Relaxed structures from a DFT study of the aqueous cleavage of the Si-O bond of Si(OSi(OH)3)2F-OSi(OH)3 (a cluster model of SiO2) by acid hydrolysis with H3O⁺; 3 further explicit waters

They can include metastable forms and fragments. Learned potentials proposed many of the starting structures.

The reactants' complex (1 F, 18 H, 16 O and 4 Si atoms, charge +1, singlet), relaxed in B3LYP-D4 in a continuum of water:
39
pbc="F F F"
O -1.517 -1.526 -0.414
Si -1.445 -0.5 -1.701
O -2.703 0.531 -1.713
O -1.479 -1.341 -3.073
O -0.024 0.322 -1.579
Si 0.922 1.251 -0.672
F 2.089 1.807 -1.605
O 0.108 2.518 -0.09
Si -1.165 3.066 0.774
O -2.44 2.062 0.633
O -0.582 3.1 2.312
O -1.686 4.497 0.222
O 1.616 0.425 0.527
Si 1.675 0.018 2.104
O 1.624 -1.618 2.118
O 3.079 0.467 2.784
O 0.358 0.583 2.881
O 0.63 -2.937 0.066
O 2.253 -2.497 -1.799
O -2.11 -0.295 1.899
O 0.862 -2.133 -4.133
H -1.769 -1.144 0.473
H -2.776 1.16 -0.963
H -0.633 -1.647 -3.493
H -2.444 1.24 1.194
H -1.124 3.479 3.022
H -1.069 5.239 0.126
H 1.755 -2.114 2.941
H 3.236 1.388 3.043
H 0.112 1.539 2.835
H 1.016 -2.498 0.882
H -0.232 -2.442 -0.134
H 1.299 -2.748 -0.725
H 1.787 -2.34 -2.658
H 2.759 -1.688 -1.622
H -2.753 -0.679 2.515
H -1.287 -0.136 2.414
H 1.243 -1.467 -4.729
H 0.816 -2.948 -4.66

The products' complex (1 F, 18 H, 16 O and 4 Si atoms, charge +1, singlet), relaxed in B3LYP-D4 in a continuum of water:
39
pbc="F F F"
O -0.231 0.702 -3.152
Si 0.286 -0.561 -2.251
O 0.98 -1.787 -3.074
O -0.921 -1.291 -1.442
O 1.373 0.113 -1.241
Si 1.697 0.776 0.194
F 3.28 0.974 0.262
O 0.996 2.212 0.358
Si -0.127 3.278 -0.176
O -1.216 2.497 -1.128
O -0.926 3.933 1.065
O 0.701 4.407 -1.005
O -0.447 -3.365 0.269
Si 1.102 -3.826 0.128
O 1.613 -4.001 -1.411
O 2 -2.663 0.898
O 1.195 -5.265 0.883
O -2.509 0.347 -0.042
O 1.219 -0.184 1.417
O -1.284 0.085 2.201
O -1.376 2.431 3.302
H -0.888 0.562 -3.853
H 1.73 -1.619 -3.666
H -1.583 -0.73 -0.953
H -0.917 2.085 -1.967
H -1.119 3.405 1.878
H 0.224 5.136 -1.432
H 1.474 -3.272 -2.053
H 2.966 -2.674 0.812
H 2.044 -5.724 0.961
H -0.733 -2.628 -0.32
H -2.25 1.221 -0.423
H -3.477 0.292 -0.069
H 1.483 -1.146 1.347
H -0.322 -0.066 1.943
H -1.82 0.177 1.332
H -1.328 0.982 2.679
H -0.676 2.57 3.964
H -2.21 2.619 3.764

An intermediate (1 F, 18 H, 16 O and 4 Si atoms, charge +1, singlet), relaxed in B3LYP-D4 in a continuum of water:
39
pbc="F F F"
O 3.069 -2.462 0.47
Si 1.615 -2.11 1.119
O 1.329 -2.838 2.548
O 0.369 -2.651 0.185
O 1.548 -0.498 1.257
Si 1.13 0.832 0.382
F 2.054 2.165 0.447
O -0.399 0.966 -0.191
Si -1.713 1.353 -1.014
O -2.464 2.595 -0.252
O -2.63 -0.021 -0.913
O -1.435 1.79 -2.549
O 1.833 0.315 -1.083
Si 1.659 -0.374 -2.506
O 0.775 -1.751 -2.296
O 3.061 -0.847 -3.198
O 0.863 0.688 -3.49
O -0.932 3.726 1.797
O 0.455 1.499 2.086
O -1.996 -1.792 0.88
O -1.373 -0.365 2.965
H 3.331 -3.389 0.36
H 1.885 -2.633 3.315
H 0.446 -2.426 -0.78
H -3.023 3.208 -0.755
H -3.515 -0.058 -1.308
H -0.64 1.408 -2.996
H 0.661 -2.373 -3.031
H 3.683 -0.18 -3.526
H 0.822 0.502 -4.441
H -1.81 -1.245 1.72
H -1.105 -2.186 0.59
H -1.521 3.462 1.057
H -0.98 -0.934 3.649
H -0.193 0.862 2.48
H -0.41 4.469 1.456
H -2.283 -1.136 0.161
H -2.14 0.053 3.391
H -0.03 2.378 2.014

An intermediate (1 F, 18 H, 16 O and 4 Si atoms, charge +1, singlet), relaxed in B3LYP-D4 in a continuum of water:
39
pbc="F F F"
O 0.074 2.865 -2.014
Si 1.071 1.831 -1.233
O 2.543 1.924 -1.913
O 1.221 2.112 0.368
O 0.318 0.415 -1.487
Si 0.008 -1.119 -1.064
F -0.457 -2.175 -2.19
O 0.098 -1.497 0.514
Si -0.171 -0.89 2.008
O -0.573 0.695 1.898
O 1.145 -1 2.941
O -1.381 -1.826 2.588
O -1.838 -0.701 -0.887
Si -2.745 0.682 -1.15
O -2.538 1.504 0.249
O -4.3 0.242 -1.27
O -2.283 1.494 -2.464
O 3.685 -1.06 0.016
O -3.01 -2.48 0.402
O 1.705 -1.717 -1.326
O 3.041 0.697 1.953
H 0.205 3.825 -1.992
H 3.296 1.483 -1.489
H 0.527 1.754 0.973
H -1.385 0.979 1.409
H 1.897 -0.396 2.716
H -1.735 -1.681 3.478
H -2.922 2.384 0.383
H -4.644 -0.158 -2.083
H -1.478 2.061 -2.423
H 3.499 -0.424 0.757
H 2.526 -1.42 -0.718
H 4.074 -1.845 0.432
H -2.562 -2.438 1.277
H -2.855 -3.377 0.064
H -2.365 -1.49 -0.398
H 2.02 -1.796 -2.243
H 2.561 1.39 1.449
H 3.727 1.151 2.467
